Relaxed surfaces of MnRhBi3 (Cmmm)

Miller indices refer to the conventional cell with roughly a = 8.9 Å, b = 14.2 Å, c = 4.1 Å. A slab's termination, or an adsorbate's site, needn't be the most stable one. Unless it was free, the lattice is the bulk crystal's, which may come from another functional.

A (010) slab (24 Bi, 8 Mn and 8 Rh atoms), relaxed in r2SCAN:
40
Lattice="8.2941 0 0 0 8.8574 0 0 0 25.9096" pbc="T T F"
Bi 0.006 0 7.28
Bi 4.153 0 7.28
Bi 2.067 2.683 7.776
Bi 6.214 2.683 7.776
Bi 2.067 6.174 7.776
Bi 6.214 6.174 7.776
Mn 0.041 4.429 9.423
Mn 4.188 4.429 9.423
Mn 2.08 0 9.482
Mn 6.227 0 9.482
Rh 4.134 1.759 9.468
Rh 8.281 1.759 9.468
Rh 4.134 7.098 9.468
Rh 8.281 7.098 9.468
Bi 2.065 2.717 11.128
Bi 6.212 2.717 11.128
Bi 2.065 6.141 11.128
Bi 6.212 6.141 11.128
Bi 0.001 0 11.668
Bi 4.148 0 11.668
Bi 0.001 4.429 14.242
Bi 4.148 4.429 14.242
Bi 2.065 1.712 14.781
Bi 6.212 1.712 14.781
Bi 2.065 7.146 14.781
Bi 6.212 7.146 14.781
Rh 4.134 2.67 16.442
Rh 8.281 2.67 16.442
Mn 2.08 4.429 16.427
Mn 6.227 4.429 16.427
Rh 4.134 6.188 16.442
Rh 8.281 6.188 16.442
Mn 0.041 0 16.487
Mn 4.188 0 16.487
Bi 2.067 1.746 18.133
Bi 6.214 1.746 18.133
Bi 2.067 7.112 18.133
Bi 6.214 7.112 18.133
Bi 0.006 4.429 18.63
Bi 4.153 4.429 18.63
